Relaxed crystal structures

Tl3NpF8 (I4/mmm), relaxed in r2SCAN:
{"group": "I4/mmm", "cell": {"a": 6.15, "c": 11.998}, "sites": [["Tl", "2a", 0, 0, 0], ["Tl", "4d", 0, 0.5, 0.25], ["Np", "2b", 0, 0, 0.5], ["F", "16m", 0.2067, 0.2067, 0.3948]]}

TlMnF4 (C2/c), relaxed in r2SCAN:
{"group": "I2/a", "cell": {"a": 5.59, "b": 5.278, "c": 12.434, "beta": 96.41}, "sites": [["Tl", "4e", 0.25, 0.7219, 0.5], ["Mn", "4d", 0.25, 0.25, 0.25], ["F", "8f", 0.4524, 0.5256, 0.2886], ["F", "8f", 0.2945, 0.1439, 0.3913]]}

Tl2Nb2F11 (I4/mmm), relaxed in r2SCAN:
{"group": "I4/mmm", "cell": {"a": 6.702, "c": 12.478}, "sites": [["Tl", "4c", 0, 0.5, 0], ["Nb", "4e", 0, 0, 0.1689], ["F", "2a", 0, 0, 0], ["F", "4e", 0, 0, 0.3167], ["F", "16m", 0.2008, 0.2008, 0.1392]]}

Cs2Np2F11 (Cm), relaxed in r2SCAN:
{"group": "Cm", "cell": {"a": 12.501, "b": 6.598, "c": 7.513, "beta": 112.48}, "sites": [["Cs", "2a", 0, 0, 0], ["Cs", "2a", 0.4981, 0, 0.4679], ["Np", "2a", 0.2127, 0, 0.6385], ["Np", "2a", 0.7974, 0, 0.3702], ["F", "2a", 0.3591, 0, 0.889], ["F", "2a", 0.6283, 0, 0.1624], ["F", "2a", 0.9942, 0, 0.5077], ["F", "4b", 0.1507, 0.1991, 0.39], ["F", "4b", 0.1594, 0.2216, 0.7791], ["F", "4b", 0.3333, 0.2789, 0.2022], ["F", "4b", 0.3424, 0.2613, 0.6165]]}

Cs2ThPaF11 (Cm), no spin, relaxed in r2SCAN:
{"group": "Cm", "cell": {"a": 15.037, "b": 6.04, "c": 8.055, "beta": 120.04}, "sites": [["Cs", "2a", 0, 0, 0], ["Cs", "2a", 0.5772, 0, 0.6328], ["Pa", "2a", 0.2775, 0, 0.6146], ["Th", "2a", 0.7605, 0, 0.2601], ["F", "2a", 0.4371, 0, 0.8311], ["F", "2a", 0.8958, 0, 0.2319], ["F", "2a", 1.1346, 0, 0.6044], ["F", "4b", 0.1733, 0.251, 0.3717], ["F", "4b", 0.2908, 0.2769, 0.7803], ["F", "4b", 0.1771, 0.2674, 0.0274], ["F", "4b", 0.3625, 0.2311, 0.5025]]}

KGa2F7 (I4/mmm), relaxed in r2SCAN:
{"group": "I4/mmm", "cell": {"a": 3.842, "c": 15.383}, "sites": [["K", "2b", 0, 0, 0.5], ["Ga", "4e", 0, 0, 0.1403], ["F", "2a", 0, 0, 0], ["F", "8g", 0, 0.5, 0.1167], ["F", "4e", 0, 0, 0.2533]]}

Tl5Zn2F13 (I4/mmm), relaxed in r2SCAN:
{"group": "I4/mmm", "cell": {"a": 4.215, "c": 32.55}, "sites": [["Tl", "2b", 0, 0, 0.5], ["Tl", "4e", 0, 0, 0.3788], ["Tl", "4e", 0, 0, 0.198], ["Zn", "4e", 0, 0, 0.0623], ["F", "2a", 0, 0, 0], ["F", "8g", 0, 0.5, 0.0614], ["F", "4e", 0, 0, 0.1244], ["F", "8g", 0, 0.5, 0.1799], ["F", "4e", 0, 0, 0.261]]}

Tl5Cd2F13 (I4/mmm), relaxed in r2SCAN:
{"group": "I4/mmm", "cell": {"a": 4.379, "c": 33.487}, "sites": [["Tl", "2b", 0, 0, 0.5], ["Tl", "4e", 0, 0, 0.3702], ["Tl", "4e", 0, 0, 0.1995], ["Cd", "4e", 0, 0, 0.0662], ["F", "2a", 0, 0, 0], ["F", "8g", 0, 0.5, 0.065], ["F", "4e", 0, 0, 0.1341], ["F", "8g", 0, 0.5, 0.1837], ["F", "4e", 0, 0, 0.26]]}

Tl5Zn2F13 (Cmmm), relaxed in r2SCAN:
{"group": "Cmmm", "cell": {"a": 5.917, "b": 6.014, "c": 16.496}, "sites": [["Tl", "2a", 0, 0, 0], ["Tl", "4k", 0, 0, 0.2382], ["Tl", "4l", 0, 0.5, 0.3923], ["Zn", "4l", 0, 0.5, 0.1229], ["F", "2b", 0.5, 0, 0], ["F", "4h", 0.2804, 0, 0.5], ["F", "4l", 0, 0.5, 0.245], ["F", "8m", 0.25, 0.25, 0.121], ["F", "8m", 0.25, 0.25, 0.3555]]}
